Relaxed point defects in Sn2GeO6 (P21/c)

Each is one defect in a periodic cell, named by the atoms that it adds and removes. Nearby atoms may have rearranged, and its site needn't be the most stable one. Unless it was free, the lattice is the bulk crystal's, which may come from another functional.

One Sn vacancy (Ge16O96Sn31, charge -3, atomic moments summing to 0.8 μB), loosely relaxed in r2SCAN+rVV10:
143
Lattice="0 -9.1586 0 -12.8816 0 0.0089 -2.6857 0 -13.336" pbc="T T T"
Sn -7.592 -9.139 -13.301
Sn -7.573 -4.567 -13.31
O -3.516 -3.543 -13.051
O -3.554 -7.991 -13.006
O -12.182 -5.853 -12.978
O -12.153 -1.335 -12.996
O -13.59 -7.885 -12.58
Ge -4.893 -6.856 -12.564
O -9.168 -5.709 -12.526
O -13.564 -3.322 -12.492
Ge -4.874 -2.27 -12.532
O -9.173 -1.135 -12.532
O -6.312 -5.625 -12.103
O -6.334 -1.042 -12.091
Sn -15.057 -4.582 -11.89
O -10.71 -7.926 -11.784
O -10.723 -3.324 -11.755
O -7.94 -8.055 -11.537
O -7.922 -3.486 -11.541
O -3.713 -1.301 -11.525
O -3.722 -5.841 -11.448
Sn -12.5 -6.955 -11.203
Ge -9.314 -6.875 -11.052
Ge -9.295 -2.303 -11.057
Sn -12.474 -2.225 -11.149
O -5.232 -7.745 -10.905
O -5.187 -3.228 -10.902
O -13.842 -5.58 -10.59
O -13.907 -1.089 -10.484
Sn -6.602 -9.14 -10.362
O -10.844 -5.863 -10.435
Sn -6.579 -4.583 -10.358
O -10.795 -1.247 -10.413
O -2.366 -3.617 -10.089
O -2.281 -8.089 -10.04
O -8.117 -5.89 -9.92
O -8.109 -1.323 -9.917
Sn -3.798 -6.897 -9.689
Sn -3.78 -2.177 -9.732
O -12.528 -8.103 -9.554
O -12.558 -3.535 -9.57
O -9.51 -7.874 -9.39
O -9.513 -3.304 -9.396
O -5.278 -5.547 -9.073
O -5.3 -0.927 -9.077
Ge -14.105 -9.15 -9.036
Ge -14.079 -4.585 -8.947
Sn -10.97 -4.592 -8.875
Sn -10.957 -0.001 -8.84
O -6.825 -8.229 -8.528
O -6.813 -3.664 -8.533
O -2.571 -5.732 -8.426
O -2.59 -1.144 -8.409
O -12.653 -5.613 -8.191
O -12.636 -1.013 -8.172
Sn -8.283 -6.861 -8.119
Sn -8.281 -2.303 -8.124
O -4.21 -7.903 -7.892
O -4.19 -3.299 -7.947
O -9.732 -5.535 -7.526
Ge -5.524 -4.583 -7.472
O -14.192 -3.41 -7.469
O -9.712 -0.958 -7.517
O -14.181 -8.011 -7.443
Ge -5.563 -0.005 -7.449
O -11.134 -8.148 -7.019
O -6.935 -5.828 -6.971
O -11.157 -3.579 -7.036
O -6.941 -1.261 -6.975
Sn -2.884 -6.879 -6.704
Sn -2.901 -2.272 -6.715
Sn -12.671 -6.899 -6.632
Sn -12.669 -2.291 -6.636
O -8.611 -7.9 -6.368
O -8.615 -3.332 -6.37
O -4.395 -5.585 -6.3
O -4.418 -1.005 -6.288
Ge -9.987 -9.152 -5.895
Ge -10.009 -4.572 -5.898
O -5.844 -8.208 -5.808
O -1.37 -5.744 -5.844
O -5.821 -3.623 -5.825
O -1.375 -1.176 -5.804
O -11.377 -5.84 -5.417
O -11.365 -1.25 -5.419
Sn -7.27 -6.857 -5.23
Sn -7.266 -2.297 -5.233
O -2.903 -8.114 -5.081
O -2.916 -3.537 -5.123
O -12.995 -7.986 -4.856
O -12.991 -3.404 -4.88
O -8.76 -5.518 -4.804
O -8.736 -0.936 -4.816
Sn -4.603 -4.581 -4.489
Sn -4.603 -0.003 -4.487
Ge -1.485 -4.57 -4.391
O -10.257 -8.227 -4.263
O -10.272 -3.642 -4.273
Ge -1.466 -0.006 -4.306
O -6.057 -5.851 -3.938
O -6.05 -1.29 -3.94
Sn -11.709 -6.899 -3.666
O -3.007 -5.618 -3.747
Sn -11.72 -2.291 -3.67
O -3.014 -1.044 -3.728
O -7.451 -7.834 -3.433
O -7.457 -3.265 -3.43
O -13.212 -5.561 -3.244
O -13.182 -0.963 -3.17
Sn -8.974 -4.592 -2.977
Sn -8.945 -0.025 -2.99
O -4.777 -7.907 -2.921
O -4.761 -3.33 -2.911
O -1.687 -8.176 -2.668
O -1.712 -3.553 -2.748
O -10.386 -5.952 -2.409
O -10.339 -1.401 -2.449
Ge -6.297 -6.85 -2.277
Ge -6.287 -2.286 -2.281
Sn -3.152 -6.896 -2.179
Sn -3.157 -2.283 -2.146
O -11.876 -7.837 -1.87
O -11.844 -3.333 -1.922
O -7.653 -5.669 -1.794
O -7.636 -1.103 -1.801
O -4.869 -5.825 -1.565
O -4.87 -1.243 -1.554
Sn -0.508 -4.578 -1.448
O -9.237 -8.112 -1.288
O -9.26 -3.533 -1.257
Sn -0.425 -9.155 -1.222
O -2.017 -5.833 -0.87
O -6.419 -8.025 -0.818
O -6.41 -3.448 -0.811
Ge -10.675 -2.305 -0.774
O -1.963 -1.308 -0.828
Ge -10.675 -6.894 -0.745
O -3.414 -7.854 -0.361
O -12.066 -5.627 -0.305
O -3.379 -3.277 -0.346
O -12.019 -1.196 -0.329
Sn -8.013 -4.575 -0.002
Sn -8.022 -0.012 -0.029

One interstitial O atom (Ge16O97Sn32, charge -2), loosely relaxed in r2SCAN+rVV10:
145
Lattice="0 -9.1586 0 -12.8816 0 0.0089 -2.6857 0 -13.336" pbc="T T T"
Sn -7.574 -9.129 -13.311
Sn -7.646 -4.541 -13.284
O -11.867 -6.361 -13.239
Sn -10.847 -4.625 -13.244
O -3.529 -8.128 -13.01
O -3.562 -3.631 -13.012
O -12.149 -1.347 -12.975
Ge -4.868 -6.847 -12.553
Ge -4.876 -2.338 -12.57
O -13.668 -7.765 -12.454
O -9.197 -5.7 -12.485
O -14.035 -2.803 -12.497
O -9.141 -1.07 -12.518
O -6.275 -5.597 -12.122
O -6.247 -1.027 -12.111
Sn -14.857 -4.586 -11.892
Sn -14.99 -0.061 -11.912
O -12.588 -4.584 -11.849
O -10.55 -3.265 -11.783
O -10.694 -7.969 -11.661
O -7.864 -8.032 -11.553
O -3.621 -5.886 -11.505
O -7.858 -3.443 -11.529
O -3.63 -1.366 -11.505
Sn -12.415 -6.684 -11.194
Sn -12.41 -2.474 -11.209
Ge -9.26 -6.896 -11.035
Ge -9.238 -2.243 -11.047
O -5.16 -7.745 -10.908
O -5.164 -3.2 -10.905
O -13.761 -1.011 -10.585
Sn -6.555 -9.128 -10.368
O -14.094 -5.822 -10.372
Sn -6.58 -4.568 -10.36
O -10.818 -1.303 -10.403
O -10.737 -5.869 -10.321
O -2.423 -8.285 -10.097
O -2.314 -3.615 -10.083
O -8.063 -5.909 -9.914
O -8.063 -1.296 -9.913
Sn -3.765 -6.808 -9.681
Sn -3.803 -2.272 -9.669
O -12.561 -8.047 -9.602
O -9.432 -7.917 -9.393
O -12.568 -3.484 -9.434
O -9.462 -3.298 -9.388
O -5.262 -5.508 -9.085
O -5.251 -0.928 -9.09
Ge -14.048 -9.154 -8.982
Sn -10.966 -9.126 -8.923
Ge -14.09 -4.608 -8.891
Sn -10.935 -4.547 -8.826
O -6.781 -8.218 -8.536
O -6.791 -3.636 -8.532
O -2.527 -1.2 -8.449
O -2.631 -5.701 -8.348
O -12.634 -5.595 -8.169
O -12.64 -0.978 -8.184
Sn -8.268 -6.868 -8.114
Sn -8.277 -2.275 -8.111
O -4.181 -7.892 -7.921
O -4.184 -3.315 -7.913
Ge -5.541 -9.149 -7.457
O -14.212 -7.98 -7.497
O -9.702 -5.525 -7.51
Ge -5.549 -4.582 -7.455
O -9.734 -0.944 -7.549
O -14.209 -3.431 -7.423
O -11.137 -8.133 -7.066
O -6.933 -5.824 -6.969
O -11.13 -3.561 -7.008
O -6.923 -1.244 -6.977
Sn -12.674 -6.9 -6.653
Sn -2.915 -6.862 -6.678
Sn -12.666 -2.298 -6.67
Sn -2.901 -2.271 -6.691
O -8.606 -7.901 -6.368
O -8.602 -3.321 -6.362
O -4.427 -5.583 -6.281
O -4.406 -0.992 -6.296
Ge -10.005 -9.147 -5.932
Ge -9.982 -4.571 -5.886
O -1.377 -1.153 -5.86
O -5.829 -8.192 -5.811
O -1.378 -5.753 -5.835
O -5.823 -3.609 -5.817
O -11.374 -5.83 -5.448
O -11.386 -1.244 -5.446
Sn -7.273 -6.857 -5.222
Sn -7.26 -2.286 -5.23
O -2.929 -8.126 -5.111
O -2.925 -3.534 -5.107
O -13.008 -7.975 -4.892
O -13.019 -3.383 -4.894
O -8.752 -0.947 -4.851
O -8.747 -5.506 -4.796
Sn -4.614 -4.576 -4.482
Sn -4.623 -0.001 -4.47
Ge -1.494 -9.154 -4.401
Ge -1.487 -4.57 -4.386
O -10.277 -8.248 -4.284
O -10.292 -3.663 -4.252
O -6.056 -5.856 -3.934
O -6.069 -1.276 -3.925
O -3.019 -5.625 -3.753
O -3.02 -1.053 -3.753
Sn -11.695 -6.872 -3.72
Sn -11.732 -2.297 -3.71
O -7.482 -7.819 -3.415
O -7.496 -3.225 -3.414
O -13.178 -5.521 -3.252
O -13.212 -0.939 -3.251
Sn -8.962 -4.58 -2.958
Sn -8.932 -0.065 -3.029
O -4.794 -7.901 -2.901
O -4.793 -3.332 -2.907
O -1.769 -8.133 -2.768
O -1.736 -3.584 -2.737
O -10.341 -5.996 -2.462
O -10.348 -1.432 -2.487
Ge -6.321 -6.826 -2.265
Sn -3.196 -6.85 -2.164
Ge -6.314 -2.289 -2.242
Sn -3.178 -2.303 -2.172
O -11.981 -7.744 -1.907
O -11.963 -3.175 -1.883
O -7.622 -5.605 -1.806
O -7.643 -1.09 -1.778
O -4.864 -1.239 -1.555
Sn -0.572 -9.091 -1.456
O -4.878 -5.812 -1.533
Sn -0.491 -4.572 -1.43
O -9.415 -8.325 -1.304
O -9.395 -3.587 -1.195
O -1.902 -5.943 -0.877
O -1.92 -1.361 -0.866
O -6.44 -7.997 -0.801
Ge -10.657 -6.948 -0.826
O -6.469 -3.438 -0.792
Ge -10.712 -2.211 -0.801
O -3.364 -7.866 -0.368
O -3.401 -3.295 -0.366
O -11.976 -0.831 -0.445
O -11.923 -5.566 -0.342
Sn -8.036 -9.124 0.004

One interstitial O atom (Ge16O97Sn32, charge -1, atomic moments summing to 0.9 μB), loosely relaxed in r2SCAN+rVV10:
145
Lattice="0 -9.1586 0 -12.8816 0 0.0089 -2.6857 0 -13.336" pbc="T T T"
Sn -7.565 -9.132 -13.31
O -11.877 -6.301 -13.32
Sn -10.758 -4.582 -13.294
Sn -7.611 -4.55 -13.293
O -3.523 -8.111 -13.03
O -3.524 -3.596 -13.01
O -12.165 -1.292 -12.981
Ge -4.883 -6.849 -12.555
Ge -4.876 -2.326 -12.563
O -13.647 -7.764 -12.461
O -9.188 -5.691 -12.489
O -9.142 -1.081 -12.519
O -13.879 -2.932 -12.449
O -6.281 -5.604 -12.108
O -6.254 -1.029 -12.105
O -12.529 -4.873 -12.015
Sn -14.911 -4.614 -11.884
Sn -15.035 -0.009 -11.895
O -10.621 -3.25 -11.774
O -10.704 -7.937 -11.707
O -7.877 -8.035 -11.554
O -3.642 -5.897 -11.494
O -7.883 -3.452 -11.537
O -3.637 -1.356 -11.492
Sn -12.386 -2.305 -11.177
Sn -12.407 -6.767 -11.141
Ge -9.261 -6.89 -11.032
Ge -9.243 -2.25 -11.048
O -5.161 -7.762 -10.915
O -5.172 -3.204 -10.912
O -13.796 -0.97 -10.585
Sn -6.569 -9.13 -10.362
O -14.076 -5.796 -10.392
Sn -6.593 -4.561 -10.356
O -10.792 -1.244 -10.399
O -10.735 -5.885 -10.311
O -2.416 -8.247 -10.079
O -2.344 -3.619 -10.086
O -8.071 -5.905 -9.912
O -8.068 -1.304 -9.913
Sn -3.801 -6.812 -9.662
Sn -3.824 -2.273 -9.663
O -12.558 -8.067 -9.564
O -12.575 -3.568 -9.605
O -9.438 -7.921 -9.393
O -9.485 -3.281 -9.395
O -5.279 -5.503 -9.081
O -5.264 -0.928 -9.084
Ge -14.067 -9.151 -8.953
Sn -10.956 -9.124 -8.868
Ge -14.108 -4.608 -8.905
Sn -10.943 -4.549 -8.837
O -6.785 -8.214 -8.534
O -6.798 -3.632 -8.531
O -2.632 -5.711 -8.354
O -2.541 -1.192 -8.449
O -12.644 -5.583 -8.181
O -12.641 -1.021 -8.212
Sn -8.272 -6.866 -8.111
Sn -8.28 -2.275 -8.109
O -4.185 -7.896 -7.911
O -4.186 -3.318 -7.909
O -14.208 -7.983 -7.482
O -9.712 -5.524 -7.516
O -14.189 -3.412 -7.459
O -9.732 -0.947 -7.527
Ge -5.549 -9.152 -7.449
Ge -5.557 -4.579 -7.447
O -11.151 -8.138 -7.041
O -6.94 -5.819 -6.968
O -11.141 -3.553 -7.029
O -6.932 -1.242 -6.971
Sn -12.678 -6.88 -6.651
Sn -2.918 -6.86 -6.672
Sn -2.899 -2.272 -6.694
Sn -12.665 -2.289 -6.645
O -8.611 -7.9 -6.366
O -8.609 -3.32 -6.364
O -4.43 -5.581 -6.281
O -4.405 -0.993 -6.296
Ge -9.999 -9.144 -5.911
Ge -9.985 -4.567 -5.894
O -1.375 -1.151 -5.861
O -5.833 -8.194 -5.809
O -1.378 -5.744 -5.842
O -5.828 -3.607 -5.813
O -11.379 -5.818 -5.448
O -11.382 -1.24 -5.43
Sn -7.274 -6.856 -5.223
Sn -7.266 -2.286 -5.226
O -2.926 -8.121 -5.105
O -2.919 -3.533 -5.111
O -13.01 -7.972 -4.892
O -13.011 -3.385 -4.886
O -8.754 -5.509 -4.798
O -8.755 -0.947 -4.831
Sn -4.612 -4.574 -4.484
Sn -4.621 -0.002 -4.474
Ge -1.493 -9.151 -4.395
Ge -1.487 -4.569 -4.386
O -10.273 -8.236 -4.273
O -10.285 -3.652 -4.256
O -6.05 -5.859 -3.939
O -6.067 -1.278 -3.923
O -3.013 -5.619 -3.752
O -3.016 -1.049 -3.751
Sn -11.705 -6.872 -3.725
Sn -11.721 -2.298 -3.695
O -7.474 -7.821 -3.415
O -7.491 -3.23 -3.411
O -13.187 -5.527 -3.245
O -13.209 -0.953 -3.249
Sn -8.967 -4.585 -2.965
Sn -8.936 -0.051 -3.017
O -4.784 -7.904 -2.903
O -4.789 -3.334 -2.904
O -1.749 -8.138 -2.756
O -1.728 -3.572 -2.738
O -10.375 -5.976 -2.462
O -10.366 -1.399 -2.453
Ge -6.303 -6.831 -2.277
Ge -6.306 -2.283 -2.257
Sn -3.182 -6.856 -2.171
Sn -3.176 -2.299 -2.174
O -11.96 -7.79 -1.914
O -11.939 -3.19 -1.865
O -7.607 -5.603 -1.818
O -7.647 -1.093 -1.778
O -4.863 -1.242 -1.552
Sn -0.555 -9.126 -1.454
O -4.867 -5.814 -1.539
Sn -0.5 -4.565 -1.432
O -9.372 -8.261 -1.293
O -9.364 -3.57 -1.199
O -1.921 -5.921 -0.867
O -1.929 -1.355 -0.858
O -6.425 -7.997 -0.804
Ge -10.698 -6.938 -0.839
O -6.442 -3.429 -0.786
Ge -10.696 -2.227 -0.784
O -3.361 -7.865 -0.367
O -3.381 -3.297 -0.364
O -12.009 -0.905 -0.374
O -11.963 -5.592 -0.337
Sn -8.008 -9.131 -0.015

One interstitial Ge atom (Ge17O96Sn32, charge +4), loosely relaxed in r2SCAN+rVV10:
145
Lattice="0 -9.1586 0 -12.8816 0 0.0089 -2.6857 0 -13.336" pbc="T T T"
Sn -7.52 -4.969 -13.32
Sn -10.71 -4.6 -13.32
O -3.467 -8.136 -13.081
O -3.52 -3.602 -13.058
O -12.185 -5.893 -12.958
Ge -7.717 -2.255 -13.031
O -12.202 -1.305 -12.939
Ge -4.762 -6.883 -12.585
Ge -4.735 -2.331 -12.58
O -13.586 -7.863 -12.491
O -9.182 -5.738 -12.5
O -13.61 -3.287 -12.496
O -9.113 -1.167 -12.461
O -6.472 -1.068 -12.238
O -6.219 -5.678 -12.032
Sn -15.038 -9.156 -11.879
Sn -15.036 -4.609 -11.874
O -10.696 -7.943 -11.761
O -10.722 -3.32 -11.759
O -7.917 -7.996 -11.553
O -7.961 -3.424 -11.611
O -3.648 -5.937 -11.454
O -3.7 -1.309 -11.472
Sn -12.421 -6.88 -11.131
Sn -12.47 -2.305 -11.122
O -5.156 -7.87 -10.99
Ge -9.332 -6.875 -10.982
O -5.231 -3.169 -10.971
Ge -9.442 -2.297 -10.858
O -13.847 -5.593 -10.578
O -13.887 -1.026 -10.574
Sn -6.643 -9.137 -10.355
O -10.813 -5.819 -10.418
O -10.863 -1.226 -10.391
Sn -6.58 -4.573 -10.324
O -2.369 -8.191 -10.095
O -2.387 -3.608 -10.106
O -8.121 -5.861 -9.933
O -8.123 -1.346 -9.918
O -12.575 -8.124 -9.57
Sn -3.874 -6.892 -9.642
O -12.575 -3.546 -9.555
Sn -3.869 -2.271 -9.637
O -9.497 -7.892 -9.397
O -9.517 -3.336 -9.348
O -5.287 -5.52 -9.088
O -5.328 -0.937 -9.112
Ge -14.111 -4.593 -8.921
Ge -14.101 -0.007 -8.917
Sn -10.986 -9.133 -8.795
Sn -11 -4.605 -8.795
O -6.806 -8.192 -8.563
O -6.795 -3.616 -8.552
O -2.59 -5.77 -8.464
O -2.593 -1.177 -8.451
O -12.679 -5.638 -8.211
O -12.67 -1.04 -8.209
Sn -8.291 -6.858 -8.109
Sn -8.286 -2.292 -8.074
O -4.199 -7.923 -7.907
O -4.201 -3.329 -7.913
O -14.209 -8.003 -7.457
O -9.731 -5.544 -7.511
O -14.212 -3.42 -7.464
O -9.734 -0.962 -7.522
Ge -5.577 -0.001 -7.456
Ge -5.562 -4.582 -7.442
O -11.149 -8.14 -7.012
O -6.949 -5.806 -6.986
O -11.154 -3.577 -7.013
O -6.949 -1.23 -6.971
Sn -2.905 -6.852 -6.703
Sn -2.908 -2.274 -6.697
Sn -12.677 -6.883 -6.624
Sn -12.672 -2.304 -6.636
O -8.611 -7.921 -6.382
O -8.605 -3.339 -6.356
O -4.407 -5.563 -6.311
O -4.422 -0.996 -6.306
Ge -9.993 -9.155 -5.891
O -1.378 -5.734 -5.872
Ge -9.995 -4.576 -5.883
O -1.383 -1.161 -5.857
O -5.846 -8.183 -5.829
O -5.836 -3.597 -5.814
O -11.377 -5.819 -5.419
O -11.376 -1.242 -5.424
Sn -7.293 -6.857 -5.26
Sn -7.275 -2.272 -5.236
O -2.909 -8.081 -5.079
O -2.912 -3.493 -5.074
O -12.983 -7.984 -4.875
O -12.992 -3.396 -4.871
O -8.755 -5.522 -4.784
O -8.755 -0.952 -4.788
Sn -4.611 -9.124 -4.527
Sn -4.608 -4.553 -4.515
Ge -1.459 -9.153 -4.418
Ge -1.464 -4.571 -4.427
O -10.253 -8.225 -4.26
O -10.25 -3.638 -4.25
O -6.018 -5.889 -3.972
O -6.052 -1.248 -3.912
O -3.01 -5.594 -3.796
Sn -11.677 -6.886 -3.697
Sn -11.68 -2.304 -3.696
O -3.029 -1.001 -3.745
O -7.481 -7.824 -3.44
O -7.443 -3.268 -3.421
O -13.212 -5.59 -3.265
O -13.22 -1.026 -3.247
Sn -8.967 -4.589 -2.974
Sn -8.966 -0.016 -2.988
O -4.768 -3.285 -2.883
O -4.761 -8.001 -2.826
O -1.659 -8.189 -2.743
O -1.698 -3.62 -2.717
Ge -6.322 -6.847 -2.38
O -10.384 -5.927 -2.386
Ge -6.321 -2.268 -2.367
O -10.384 -1.355 -2.386
Sn -3.064 -6.882 -2.302
Sn -3.09 -2.308 -2.278
O -11.866 -7.832 -1.878
O -11.858 -3.259 -1.871
O -7.568 -5.575 -1.783
O -4.824 -5.9 -1.667
O -7.623 -1.098 -1.749
Sn -0.426 -4.626 -1.485
Sn -0.437 -0.04 -1.475
O -9.268 -8.108 -1.257
O -4.89 -1.261 -1.305
O -9.218 -3.51 -1.227
O -1.962 -5.852 -0.866
O -1.961 -1.389 -0.851
O -6.528 -7.924 -0.832
Ge -10.659 -6.88 -0.772
Ge -10.654 -2.301 -0.768
O -6.224 -3.388 -0.7
O -3.24 -7.809 -0.424
O -12.047 -5.666 -0.275
O -3.563 -3.286 -0.279
O -12.06 -1.094 -0.27
Sn -4.898 -8.705 -0.072
Sn -8.064 -0.006 -0.013

One interstitial Ge atom (Ge17O96Sn32, charge +2), loosely relaxed in r2SCAN+rVV10:
145
Lattice="0 -9.1586 0 -12.8816 0 0.0089 -2.6857 0 -13.336" pbc="T T T"
O -3.354 -3.72 -13.102
O -3.515 -8.15 -13.039
O -12.297 -1.26 -12.983
O -12.172 -5.847 -12.943
Ge -3.841 -1.999 -12.944
Ge -4.883 -6.875 -12.568
O -13.526 -7.842 -12.512
O -9.182 -5.655 -12.46
O -13.6 -3.277 -12.476
O -9.172 -1.091 -12.53
Ge -5.921 -2.552 -12.234
O -6.254 -5.593 -12.099
O -6.462 -0.852 -12.043
Sn -14.962 -4.696 -11.874
Sn -14.973 -9.006 -11.818
O -10.706 -7.915 -11.775
O -10.67 -3.279 -11.801
O -7.93 -7.955 -11.571
O -7.655 -3.337 -11.638
O -3.632 -5.955 -11.468
O -3.46 -1.245 -11.303
Sn -12.359 -6.875 -11.12
Sn -12.401 -2.269 -11.145
Ge -9.309 -6.877 -11.026
Ge -9.281 -2.221 -11.049
O -5.179 -7.779 -10.921
O -5.234 -3.303 -10.697
O -13.807 -5.631 -10.55
O -13.774 -0.936 -10.579
O -10.782 -5.816 -10.405
O -10.791 -1.227 -10.417
Sn -6.685 -9.011 -10.293
Sn -6.618 -4.713 -10.258
O -2.361 -3.633 -10.112
O -2.299 -8.114 -10.034
O -8.149 -5.907 -9.881
O -8.093 -1.3 -9.911
Sn -3.849 -6.861 -9.623
O -12.557 -3.527 -9.593
Sn -3.844 -2.275 -9.582
O -12.526 -8.083 -9.526
O -9.437 -3.322 -9.479
O -9.484 -7.901 -9.4
O -5.309 -0.898 -9.105
O -5.289 -5.576 -9.007
Ge -14.081 -4.575 -8.915
Sn -10.943 -4.538 -8.853
Ge -14.05 0 -8.896
Sn -10.944 -9.156 -8.82
O -6.804 -8.161 -8.484
O -6.821 -3.683 -8.499
O -2.563 -5.748 -8.441
O -2.542 -1.176 -8.433
O -12.633 -5.582 -8.211
O -12.63 -1.043 -8.209
Sn -8.336 -6.874 -8.06
Sn -8.271 -2.306 -8.113
O -4.162 -7.931 -7.9
O -4.183 -3.34 -7.875
O -14.177 -7.99 -7.451
O -9.733 -5.512 -7.528
O -14.189 -3.408 -7.466
O -9.712 -0.975 -7.525
Ge -5.575 -4.593 -7.4
Ge -5.552 -0.01 -7.439
O -11.12 -3.536 -7.052
O -11.122 -8.145 -7.024
O -6.937 -1.25 -6.976
O -6.968 -5.828 -6.949
Sn -12.648 -6.864 -6.657
Sn -2.889 -6.848 -6.689
Sn -2.888 -2.276 -6.668
Sn -12.656 -2.302 -6.635
O -8.599 -3.324 -6.359
O -8.613 -7.938 -6.346
O -4.416 -5.594 -6.287
O -4.413 -1.018 -6.3
O -1.364 -5.724 -5.871
Ge -9.979 -4.544 -5.898
O -1.353 -1.153 -5.877
Ge -9.987 -0.02 -5.893
O -5.828 -8.205 -5.817
O -5.832 -3.621 -5.797
O -11.355 -5.796 -5.457
O -11.362 -1.251 -5.43
Sn -7.271 -6.882 -5.229
Sn -7.254 -2.275 -5.218
O -2.911 -8.114 -5.128
O -2.913 -3.528 -5.085
O -12.961 -7.958 -4.914
O -12.992 -3.389 -4.877
O -8.764 -5.533 -4.812
O -8.769 -0.978 -4.783
Sn -4.614 -4.6 -4.488
Sn -4.605 -0.007 -4.5
Ge -1.459 -9.127 -4.445
Ge -1.477 -4.573 -4.41
O -10.245 -8.25 -4.256
O -10.256 -3.63 -4.249
O -6.069 -5.876 -3.936
O -6.06 -1.264 -3.906
O -3.004 -5.622 -3.76
O -2.984 -1.029 -3.788
Sn -11.631 -6.876 -3.749
Sn -11.698 -2.293 -3.689
O -7.483 -7.854 -3.433
O -7.449 -3.245 -3.412
O -13.158 -5.59 -3.309
O -13.141 -0.907 -3.294
Sn -8.915 -4.59 -3.012
Sn -8.951 -0.046 -2.977
O -4.783 -7.958 -2.898
O -4.791 -3.338 -2.935
O -1.687 -8.068 -2.827
O -1.677 -3.614 -2.726
O -10.366 -5.906 -2.43
Ge -6.33 -6.883 -2.325
Ge -6.281 -2.279 -2.265
Sn -3.162 -2.325 -2.272
O -10.452 -1.316 -2.335
Sn -3.172 -6.887 -2.214
O -11.799 -7.81 -1.9
O -11.899 -3.25 -1.868
O -7.658 -5.678 -1.783
O -7.668 -1.117 -1.759
Sn -0.453 -9.002 -1.558
O -4.888 -5.892 -1.611
Sn -0.418 -4.712 -1.523
O -4.84 -1.271 -1.509
O -9.246 -8.098 -1.258
O -9.274 -3.541 -1.259
O -1.874 -1.227 -1.13
O -1.915 -5.944 -0.875
O -6.484 -7.983 -0.816
Ge -10.571 -6.842 -0.805
O -6.414 -3.46 -0.799
Ge -10.639 -2.368 -0.785
O -3.511 -3.43 -0.514
O -3.362 -7.861 -0.38
O -11.987 -5.714 -0.308
O -12.334 -1.184 -0.188
Sn -4.957 -9.032 -0.033
Sn -4.953 -4.718 -0.035
Sn -8.005 -4.564 -0.029
Sn -8.041 -0.025 -0.015
